Orthorhombic TiZr2Pt from first principles

This crystal was built from TiNb2Pt (Ama2; itself a constructed crystal) by replacing Nb by Zr.

Structure relaxed by r2SCAN in a DFT program. Relaxed separately: the hybrid HSE06.

Computing times, on virtual CPUs of a shared AMD EPYC server
Method | k-points | One run
r2SCAN | 8×8×8 | 2.2 min on 1 CPU
r2SCAN+SOC | 8×8×8 | 2.7 min on 2 CPUs
HSE06 | 7×7×7 | 85 s on 8 CPUs
HISS | 7×7×7 | 84 s on 8 CPUs
One run is the wall time to compute the 8-atom cell from scratch, at fixed geometry with those k-points, plus any analysis of its bands, orbitals and charges, which differs between methods.

The resistivity is only the part that phonons cause in a perfect, ordered crystal, by the Boltzmann equation with harmonic phonons and no thermal expansion. In tests, half of 74 compounds measured 1.1 to 2 times r2SCAN's value, or 1.2 to 2.1 times PBEsol's, in part from their defects. A quarter measured more, carbides often several times as much, and a few about a third less than was computed. Spin-orbit coupling is left out, and can matter with Pt: in tests with Ta, W, Re, Ir and Pt, leaving it out put the resistivity 4 to 36% low. With a mean free path under about 3 nm a real metal's resistivity begins to saturate. That is left out, and may be why PBEsol puts titanium's and vanadium's about 25% high. Vanadium's is 60% high in r2SCAN, which makes its coupling too strong. The mean over directions is the inverse of the mean conductivity, and is near a polycrystal's value. HSE06 tends to make a metal's bands too wide and its moments too large, so a GGA is often nearer to measurement.

The crystal is orthorhombic (Ama2). Its primitive cell in fractional coordinates:
a, b, c = 5.358, 5.29, 5.29 Å; α, β, γ = 90.53°, 90°, 90°
Ti 0.25 0.1231 0.8781
Ti 0.75 0.8781 0.1231
Zr 0 0.3692 0.3692
Zr 0.5 0.3692 0.3692
Zr 0.25 0.6296 0.8818
Zr 0.75 0.8818 0.6296
Pt 0.25 0.8737 0.3775
Pt 0.75 0.3775 0.8737

Formation energy (eV/atom): r2SCAN gives −0.606, HSE06 gives −0.610
Volume per atom (Å³): r2SCAN gives 18.74, HSE06 gives 18.63
Resistivity from phonons at 300 K (mean over directions), in μΩ cm: r2SCAN gives 104.2

It has no band gap in r2SCAN, and the states at the Fermi level are mainly Zr d and Ti d. It has none in HSE06 or HISS either. PBEsol in a DFT program disagrees on the resistivity from phonons at 300 K (mean over directions), giving 75.2 μΩ cm.

At 0 K, r2SCAN finds no imaginary vibration in a supercell of 64 atoms.